Relaxed point defects in Bi3SbSe3 (P21/m)

Each is one defect in a periodic cell, named by the atoms that it adds and removes. Nearby atoms may have rearranged, and its site needn't be the most stable one. Unless it was free, the lattice is the bulk crystal's, which may come from another functional.

One interstitial Bi atom (Bi25Sb8Se24, charge +5), loosely relaxed in r2SCAN+rVV10:
57
Lattice="8.7058 -8.4965 0.0593 -8.7058 -8.4965 -0.0593 -8.2777 0 -12.1667" pbc="T T T"
Bi -11.313 -11.697 -11.071
Sb -5.076 -13.88 -10.668
Se -9.326 -13.817 -10.718
Sb -13.741 -9.632 -10.741
Se -9.324 -9.556 -10.716
Sb -5.081 -9.505 -10.668
Sb -5.034 -5.249 -10.744
Bi -3.023 -11.693 -10.609
Se -9.443 -5.309 -10.598
Bi -7.502 -15.991 -10.502
Bi -7.434 -11.7 -10.515
Se -0.744 -9.566 -10.526
Bi -7.502 -7.393 -10.52
Bi -7.693 -3.184 -10.43
Bi -11.654 -7.521 -10.295
Bi -2.976 -7.372 -10.252
Bi -4.75 -3.22 -8.521
Se -7.51 -11.68 -7.733
Se -3.18 -11.669 -7.664
Bi -5.413 -13.616 -7.59
Bi -5.43 -9.744 -7.591
Se -7.651 -7.838 -7.639
Se 1.096 -7.057 -7.573
Se -7.377 -3.134 -7.583
Se -12.064 -7.312 -7.486
Se -2.276 -3.004 -7.492
Se -3.406 -7.472 -7.427
Bi 3.012 -8.883 -7.108
Bi -5.769 -5.987 -7.127
Bi -2.837 -11.685 -4.902
Bi -2.806 -3.179 -4.782
Se -5.035 -13.787 -4.665
Se -5.031 -9.583 -4.651
Se -0.86 -13.863 -4.641
Se -0.864 -9.502 -4.645
Se -5.086 -5.291 -4.58
Bi -2.887 -15.929 -4.539
Se -9.591 -9.578 -4.525
Se 3.63 -9.566 -4.525
Bi -2.897 -7.45 -4.54
Se -0.894 -5.301 -4.483
Bi -5.305 -9.599 -1.954
Bi -0.724 -13.826 -1.911
Bi -0.724 -9.546 -1.913
Bi 3.408 -5.276 -1.906
Sb -3.13 -11.687 -1.773
Bi -5.338 -5.392 -1.757
Bi 3.365 -9.487 -1.707
Bi -0.864 -5.277 -1.742
Bi -0.858 -1.105 -1.717
Se 1.096 -11.682 -1.518
Sb -3.313 -3.189 -1.533
Se -7.628 -7.523 -1.449
Sb -3.23 -7.496 -1.358
Se 1.08 -7.355 -1.39
Se 1.033 -3.193 -1.357
Sb 5.482 -7.38 -1.309

One interstitial Bi atom (Bi25Sb8Se24, charge +3), loosely relaxed in r2SCAN+rVV10:
57
Lattice="8.7058 -8.4965 0.0593 -8.7058 -8.4965 -0.0593 -8.2777 0 -12.1667" pbc="T T T"
Sb -13.814 -9.558 -10.799
Sb -5.094 -13.787 -10.702
Sb -5.088 -9.56 -10.726
Se -0.645 -9.558 -10.713
Se -9.381 -5.302 -10.65
Sb -5.094 -5.332 -10.702
Se -9.382 -13.816 -10.649
Bi -11.735 -11.691 -10.566
Se -9.398 -9.558 -10.563
Bi -11.734 -7.426 -10.566
Bi -7.527 -11.713 -10.546
Bi -7.526 -7.405 -10.546
Bi -7.493 -15.876 -10.42
Bi -3.005 -11.682 -10.382
Bi -3.006 -7.436 -10.38
Bi -7.493 -3.24 -10.419
Se -7.345 -11.665 -7.694
Se -7.345 -7.452 -7.694
Se -7.327 -3.17 -7.66
Se -3.192 -11.71 -7.563
Bi -5.213 -9.559 -7.618
Se -11.694 -7.509 -7.622
Se 1.379 -7.451 -7.601
Se -3.192 -7.408 -7.562
Se -2.988 -3.11 -7.562
Bi -5.378 -1.062 -7.623
Bi -5.456 -13.728 -7.546
Bi -5.456 -5.389 -7.546
Bi -9.782 -9.558 -7.389
Bi -2.998 -11.674 -4.664
Se -5.134 -9.559 -4.664
Bi -2.998 -7.443 -4.664
Bi -3.069 -15.882 -4.573
Se -5.159 -13.81 -4.64
Se -0.995 -13.793 -4.557
Se -9.732 -9.559 -4.595
Se -0.953 -9.559 -4.614
Se 3.549 -9.56 -4.597
Se -5.159 -5.308 -4.64
Se -0.994 -5.326 -4.558
Bi -3.068 -3.237 -4.573
Bi -5.365 -9.56 -1.914
Bi -0.84 -9.56 -1.919
Bi -0.845 -13.813 -1.838
Bi 3.371 -9.562 -1.839
Bi -5.364 -5.311 -1.797
Bi -0.844 -5.308 -1.839
Bi 3.343 -5.314 -1.738
Se -7.643 -7.423 -1.565
Sb -3.25 -11.687 -1.501
Se 1.038 -11.665 -1.472
Se 1.039 -7.456 -1.471
Sb -3.251 -7.434 -1.501
Sb -3.23 -3.186 -1.465
Se 1.064 -3.201 -1.504
Bi -0.793 -1.064 -1.525
Sb 5.475 -7.442 -1.405

One interstitial Bi atom (Bi25Sb8Se24, charge +4, atomic moments summing to 0.6 μB), relaxed in r2SCAN+rVV10:
57
Lattice="8.7058 -8.4965 0.0593 -8.7058 -8.4965 -0.0593 -8.2777 0 -12.1667" pbc="T T T"
Bi -11.397 -11.692 -10.973
Se -9.286 -13.813 -10.829
Se -9.287 -9.566 -10.834
Sb -5.037 -13.866 -10.662
Sb -5.043 -9.509 -10.663
Bi -7.496 -15.949 -10.553
Bi -7.421 -11.695 -10.605
Bi -2.979 -11.687 -10.636
Bi -7.502 -7.429 -10.561
Se -9.409 -5.358 -10.602
Sb -13.73 -9.694 -10.544
Se -0.703 -9.518 -10.548
Sb -5.028 -5.192 -10.526
Bi -7.674 -3.184 -10.351
Bi -11.683 -7.504 -10.282
Bi -2.995 -7.375 -10.216
Bi -4.636 -3.215 -8.191
Se -7.469 -11.691 -7.824
Se -7.769 -7.919 -7.707
Bi -5.405 -13.646 -7.625
Se -3.214 -11.672 -7.626
Bi -5.433 -9.723 -7.624
Se 0.971 -6.973 -7.643
Se -7.6 -3.154 -7.584
Se -12.22 -7.484 -7.469
Se -2.007 -3.118 -7.545
Se -3.568 -7.336 -7.404
Bi 2.733 -8.935 -7.089
Bi -6.039 -5.937 -7.114
Bi -2.928 -11.676 -4.862
Bi -2.568 -3.172 -4.858
Se -0.916 -13.828 -4.692
Se -0.922 -9.524 -4.696
Bi -2.928 -15.904 -4.559
Se -5.076 -13.829 -4.584
Se 3.698 -9.637 -4.555
Se -5.079 -9.534 -4.581
Bi -2.933 -7.452 -4.561
Se -5.019 -5.216 -4.612
Se -9.506 -9.51 -4.522
Se -0.808 -5.351 -4.47
Bi -0.729 -13.817 -1.947
Bi -5.264 -9.587 -1.885
Bi -0.735 -9.542 -1.949
Bi -5.288 -5.355 -1.858
Bi 3.42 -9.507 -1.8
Bi 3.446 -5.282 -1.829
Sb -3.101 -11.686 -1.705
Bi -0.794 -5.271 -1.722
Bi -0.792 -1.097 -1.712
Se 1.119 -11.683 -1.595
Se -7.595 -7.504 -1.5
Sb -3.261 -3.185 -1.546
Se 1.107 -7.37 -1.441
Se 1.075 -3.189 -1.387
Sb -3.2 -7.473 -1.344
Sb 5.509 -7.396 -1.28

Se in place of one Sb atom (Bi24Sb7Se25, charge +1), loosely relaxed in r2SCAN+rVV10:
56
Lattice="8.7058 -8.4965 0.0593 -8.7058 -8.4965 -0.0593 -8.2777 0 -12.1667" pbc="T T T"
Sb -13.742 -9.552 -10.772
Se -9.347 -13.813 -10.702
Sb -5.037 -13.81 -10.712
Se -9.345 -9.561 -10.665
Sb -5.05 -9.553 -10.723
Se -9.346 -5.305 -10.665
Sb -5.049 -5.312 -10.72
Se -0.642 -9.551 -10.644
Bi -7.474 -15.931 -10.386
Bi -11.652 -11.683 -10.384
Bi -7.475 -11.68 -10.385
Bi -11.65 -7.434 -10.382
Bi -7.469 -7.433 -10.375
Bi -7.477 -3.185 -10.386
Bi -2.948 -11.679 -10.324
Bi -2.95 -7.434 -10.322
Se -7.314 -11.673 -7.652
Se -7.314 -3.195 -7.654
Bi -5.306 -13.801 -7.57
Bi -5.294 -9.566 -7.583
Se -11.867 -7.434 -7.564
Se -7.301 -7.434 -7.647
Se -3.134 -7.434 -7.615
Se 1.388 -7.435 -7.598
Bi -5.296 -5.305 -7.58
Bi -5.304 -1.071 -7.572
Se -3.149 -11.692 -7.543
Se -3.148 -3.177 -7.543
Bi -3.001 -15.931 -4.625
Se -5.144 -13.807 -4.607
Bi -2.989 -11.668 -4.59
Se -5.122 -9.55 -4.634
Se -9.691 -9.549 -4.567
Bi -2.969 -7.435 -4.571
Se -5.122 -5.322 -4.633
Bi -2.988 -3.204 -4.591
Se -0.984 -13.819 -4.508
Se -0.967 -9.557 -4.502
Se 3.564 -9.561 -4.549
Se -0.965 -5.316 -4.503
Bi -0.821 -13.814 -1.789
Bi -5.341 -9.565 -1.831
Bi 3.366 -9.565 -1.763
Bi -0.804 -9.545 -1.769
Bi -5.34 -5.311 -1.83
Bi -0.803 -5.332 -1.77
Bi 3.369 -5.312 -1.761
Bi -0.82 -1.063 -1.79
Se -7.648 -7.436 -1.59
Se 5.491 -7.436 -1.554
Sb -3.209 -11.7 -1.464
Se 1.117 -11.626 -1.518
Sb -3.235 -7.438 -1.466
Se 1.094 -7.436 -1.527
Sb -3.209 -3.171 -1.463
Se 1.117 -3.246 -1.518

Se in place of one Bi atom (Bi23Sb8Se25, charge +1), relaxed in r2SCAN+rVV10:
56
Lattice="8.7058 -8.4965 0.0593 -8.7058 -8.4965 -0.0593 -8.2777 0 -12.1667" pbc="T T T"
Se -12.063 -7.434 -10.841
Sb -5.05 -13.855 -10.673
Sb -13.758 -9.508 -10.731
Se -9.333 -13.776 -10.616
Sb -5.02 -9.603 -10.642
Se -0.626 -9.587 -10.557
Se -9.353 -9.521 -10.594
Se -9.353 -5.346 -10.594
Sb -5.021 -5.263 -10.642
Bi -2.961 -7.433 -10.526
Bi -11.618 -11.63 -10.39
Bi -7.581 -11.589 -10.397
Bi -7.58 -3.279 -10.398
Bi -7.546 -15.93 -10.326
Bi -2.911 -11.733 -10.331
Bi -7.479 -7.434 -10.337
Se -7.313 -11.668 -7.673
Se -7.314 -3.198 -7.673
Bi -5.248 -13.846 -7.565
Bi -5.296 -9.587 -7.582
Se -11.841 -7.433 -7.593
Se -7.301 -7.434 -7.625
Se 1.389 -7.434 -7.557
Bi -5.298 -5.281 -7.582
Bi -5.247 -1.021 -7.565
Se -3.142 -11.7 -7.495
Se -3.108 -7.433 -7.459
Se -3.143 -3.168 -7.495
Bi -3.002 -15.929 -4.788
Bi -2.999 -7.434 -4.76
Se -5.113 -13.809 -4.581
Bi -2.955 -11.681 -4.594
Se -9.657 -9.558 -4.604
Se -5.12 -9.558 -4.589
Se -5.119 -5.306 -4.589
Bi -2.954 -3.185 -4.595
Se -0.951 -13.803 -4.545
Se 3.593 -9.552 -4.522
Se -0.963 -9.545 -4.495
Se -0.963 -5.322 -4.495
Bi -5.355 -9.619 -1.879
Bi -5.356 -5.252 -1.88
Bi -0.789 -13.823 -1.825
Bi -0.777 -9.555 -1.761
Bi 3.409 -9.553 -1.792
Bi -0.777 -5.314 -1.762
Bi 3.409 -5.317 -1.792
Bi -0.79 -1.044 -1.826
Se 1.087 -11.657 -1.492
Se -7.607 -7.434 -1.547
Se 1.117 -7.434 -1.469
Se 1.087 -3.211 -1.492
Sb -3.188 -11.682 -1.416
Sb 5.52 -7.434 -1.372
Sb -3.188 -3.188 -1.417
Sb -3.304 -7.436 -1.326

Sb in place of one Se atom (Bi24Sb9Se23, charge -1), relaxed in r2SCAN+rVV10:
56
Lattice="8.7058 -8.4965 0.0593 -8.7058 -8.4965 -0.0593 -8.2777 0 -12.1667" pbc="T T T"
Sb -13.771 -9.557 -10.788
Se -9.341 -13.808 -10.743
Sb -5.066 -13.808 -10.726
Se -9.341 -9.552 -10.664
Sb -5.049 -9.563 -10.738
Se -0.636 -9.556 -10.684
Se -9.342 -5.315 -10.664
Sb -5.047 -5.301 -10.737
Bi -11.653 -11.672 -10.358
Bi -7.476 -11.679 -10.401
Bi -11.675 -7.434 -10.38
Bi -2.944 -7.433 -10.366
Bi -7.477 -3.188 -10.4
Bi -7.47 -15.931 -10.273
Bi -2.948 -11.69 -10.3
Bi -7.441 -7.433 -10.347
Se -7.304 -11.658 -7.664
Se -7.305 -3.209 -7.663
Bi -5.427 -13.875 -7.554
Se -3.026 -11.543 -7.562
Bi -5.208 -9.58 -7.577
Se -11.891 -7.434 -7.626
Se -7.258 -7.433 -7.643
Se -3.089 -7.433 -7.577
Bi -5.21 -5.286 -7.575
Se -3.027 -3.323 -7.562
Bi -5.427 -0.993 -7.553
Sb 1.076 -7.435 -7.299
Se -5.124 -9.548 -4.653
Se -5.124 -5.321 -4.651
Bi -2.967 -15.93 -4.618
Se -5.125 -13.778 -4.644
Bi -3.004 -11.688 -4.605
Se -9.685 -9.552 -4.594
Se 3.582 -9.588 -4.585
Bi -2.983 -7.434 -4.591
Bi -3.004 -3.18 -4.606
Se -0.979 -13.814 -4.534
Se -0.955 -9.564 -4.499
Se -0.955 -5.305 -4.498
Bi -0.774 -13.828 -1.784
Bi -5.326 -9.554 -1.793
Bi -0.79 -9.559 -1.773
Bi 3.389 -9.563 -1.764
Bi -5.325 -5.32 -1.791
Bi -0.79 -5.315 -1.772
Bi 3.388 -5.309 -1.765
Bi -0.775 -1.045 -1.784
Se -7.603 -7.436 -1.715
Sb -3.208 -11.689 -1.491
Se 1.079 -11.68 -1.538
Sb -3.215 -7.438 -1.484
Se 1.087 -7.436 -1.524
Sb -3.209 -3.186 -1.491
Se 1.077 -3.192 -1.538
Sb 5.492 -7.435 -1.444

Bi in place of one Se atom (Bi25Sb8Se23, charge -1), relaxed in r2SCAN+rVV10:
56
Lattice="8.7058 -8.4965 0.0593 -8.7058 -8.4965 -0.0593 -8.2777 0 -12.1667" pbc="T T T"
Se -9.342 -13.803 -10.754
Sb -13.779 -9.553 -10.787
Sb -5.077 -13.81 -10.725
Sb -5.045 -9.564 -10.742
Se -0.636 -9.562 -10.696
Se -9.34 -9.546 -10.668
Se -9.34 -5.32 -10.667
Sb -5.043 -5.3 -10.739
Bi -11.653 -11.668 -10.359
Bi -7.477 -11.674 -10.405
Bi -11.684 -7.432 -10.376
Bi -2.941 -7.433 -10.375
Bi -7.475 -3.192 -10.403
Bi -7.478 -15.931 -10.254
Bi -2.95 -11.695 -10.302
Bi -7.435 -7.433 -10.344
Se -7.302 -11.639 -7.664
Se -7.301 -3.227 -7.662
Se -3.013 -11.537 -7.565
Bi -5.195 -9.58 -7.578
Se -11.914 -7.433 -7.629
Se -7.247 -7.433 -7.642
Se -3.063 -7.433 -7.583
Bi -5.195 -5.287 -7.576
Se -3.012 -3.33 -7.563
Bi -5.445 -13.866 -7.548
Bi -5.442 -1 -7.548
Bi 0.965 -7.435 -7.212
Se -5.123 -9.551 -4.656
Se -5.123 -5.319 -4.655
Bi -2.96 -15.931 -4.624
Se -5.121 -13.768 -4.647
Bi -3.003 -11.693 -4.61
Se 3.584 -9.598 -4.588
Se -9.683 -9.549 -4.601
Bi -2.993 -7.434 -4.589
Bi -3.004 -3.177 -4.609
Se -0.977 -13.817 -4.54
Se -0.951 -9.556 -4.501
Se -0.952 -5.313 -4.5
Bi -0.771 -13.83 -1.785
Bi -5.323 -9.553 -1.787
Bi -0.783 -9.555 -1.772
Bi 3.396 -9.569 -1.761
Bi -5.322 -5.321 -1.786
Bi -0.783 -5.318 -1.771
Bi 3.396 -5.304 -1.762
Bi -0.771 -1.043 -1.787
Se -7.6 -7.436 -1.727
Sb -3.205 -11.684 -1.493
Se 1.08 -11.679 -1.539
Sb -3.212 -7.438 -1.484
Se 1.096 -7.436 -1.527
Sb 5.496 -7.436 -1.452
Sb -3.205 -3.19 -1.494
Se 1.079 -3.194 -1.539
